Relaxed point defects in Sr4Ru2O9 (P321)

Each is one defect in a periodic cell, named by the atoms that it adds and removes. Nearby atoms may have rearranged, and its site needn't be the most stable one. Unless it was free, the lattice is the bulk crystal's, which may come from another functional.

One Ru vacancy (O81Ru17Sr36, net moment 2 μB), relaxed in r2SCAN:
134
Lattice="9.6529 0 -8.1069 -4.8264 8.3596 -8.1069 9.6529 16.7193 -8.1069" pbc="T T T"
O 13.735 23.582 -22.075
O 12.85 19.281 -20.518
O 15.172 20.933 -20.533
Sr 12.814 22.156 -20.295
O 10.314 20.79 -20.058
O 10.622 23.637 -20.065
Ru 14.482 19.462 -19.591
O 8.714 15.299 -18.495
O 11.318 16.514 -18.543
O 8.91 18.172 -18.545
O 13.558 20.747 -18.257
O 13.822 18.059 -18.208
Sr 11.356 19.364 -18.244
O 16.025 19.648 -18.224
Ru 9.651 16.695 -17.641
Ru 14.461 19.499 -16.826
O 12.88 14.079 -16.561
O 10.33 20.822 -16.56
O 8.046 22.441 -16.559
O 15.423 15.246 -16.518
O 5.544 12.509 -16.432
O 5.674 15.287 -16.431
O 10.414 17.991 -16.271
O 5.569 23.79 -16.261
O 5.582 9.652 -16.232
Sr 7.954 14.002 -16.232
O 10.375 15.418 -16.211
O 8.163 16.734 -16.247
Sr 12.762 16.709 -16.232
O 17.823 16.735 -16.226
Sr 8.094 19.424 -16.246
O 8.039 10.972 -15.932
O 10.316 12.595 -15.881
O 5.781 18.205 -15.916
O 15.391 18.189 -15.904
O 12.854 19.365 -15.927
O 5.527 20.978 -15.919
Ru 14.477 13.932 -15.623
Ru 4.805 13.932 -15.367
Ru 4.845 8.356 -14.848
Ru 9.641 16.733 -14.845
Sr 6.244 11.252 -14.284
O 6.441 13.8 -14.276
Sr 6.429 16.499 -14.289
O 3.842 12.594 -14.243
O 13.539 12.68 -14.228
O 16.027 13.762 -14.226
Sr 11.337 14.071 -14.206
O 4.087 15.408 -14.242
O 13.844 15.37 -14.235
Sr 16.166 16.577 -14.226
Sr 11.102 19.537 -14.239
O 8.736 21.034 -14.249
Sr 6.547 22.419 -14.236
O 6.511 8.414 -13.977
O 11.312 16.823 -13.957
O 8.762 18.155 -13.986
O 3.966 9.732 -13.923
O 8.873 15.292 -13.924
Ru 14.473 13.94 -12.859
O 10.544 9.83 -12.422
O 1.048 9.866 -12.403
O 10.278 12.668 -12.403
O 7.92 11.044 -12.347
O 0.879 12.735 -12.302
O 5.778 18.048 -12.349
Sr 8.189 8.379 -12.199
Sr 3.209 11.292 -12.237
Sr 12.775 11.26 -12.184
Sr 7.9 13.803 -12.218
Sr 3.41 16.723 -12.248
Sr 13.021 16.754 -12.186
Sr 7.961 19.615 -12.2
O 8.022 5.743 -11.961
O 10.635 6.898 -11.962
O 12.834 14.124 -11.952
O 5.52 12.752 -11.611
O 5.536 15.047 -11.599
Ru 0.08 11.187 -11.481
Ru 9.614 11.168 -11.482
O 4.779 13.906 -11.412
O 3.944 6.958 -10.421
O 6.515 8.25 -10.402
O 4.128 9.852 -10.429
O 8.721 15.363 -10.429
O 11.317 16.668 -10.417
O 8.905 18.235 -10.4
O -0.603 9.746 -10.16
Sr 6.331 5.538 -10.093
Sr 1.692 8.515 -10.134
Sr 11.279 8.462 -10.077
O 9.007 9.733 -10.109
O 1.594 11.308 -10.073
O 11.195 11.313 -10.141
O -0.885 12.42 -10.11
O 8.738 12.432 -10.092
Sr 11.086 13.92 -10.135
Sr 6.597 10.987 -10.012
Sr 1.326 13.864 -9.952
Sr 6.498 16.924 -10.018
Ru 4.848 8.355 -9.531
Ru 9.652 16.739 -9.531
Ru 0.004 11.133 -8.703
Ru 9.664 11.156 -8.707
O 0.933 6.89 -8.457
O 8.06 5.644 -8.35
O 5.5 12.456 -8.403
O 3.342 8.367 -8.155
Sr 8.126 2.801 -8.124
Sr 3.258 5.658 -8.148
O 5.573 7.063 -8.13
Sr 8.023 8.28 -8.131
Sr -1.701 8.355 -8.137
O 5.585 9.637 -8.118
Sr 3.279 11.049 -8.115
Sr 8.099 14.026 -8.123
O 5.465 4.26 -7.828
O 0.914 9.8 -7.807
O 8.062 11.01 -7.788
Ru 0.002 5.572 -7.548
Ru 4.821 8.352 -6.739
Sr 6.586 5.68 -6.226
O 1.555 5.403 -6.144
O -0.624 6.997 -6.14
Sr 1.668 8.199 -6.125
Sr 6.274 11.156 -6.117
O 4.041 6.872 -5.874
O 3.902 9.755 -5.861
O 6.445 8.436 -5.81
Ru 0.007 5.569 -4.768
O 3.301 2.71 -4.342
Sr 3.173 5.443 -4.097
O 0.68 4.06 -3.861
Sr 1.689 2.724 -1.966
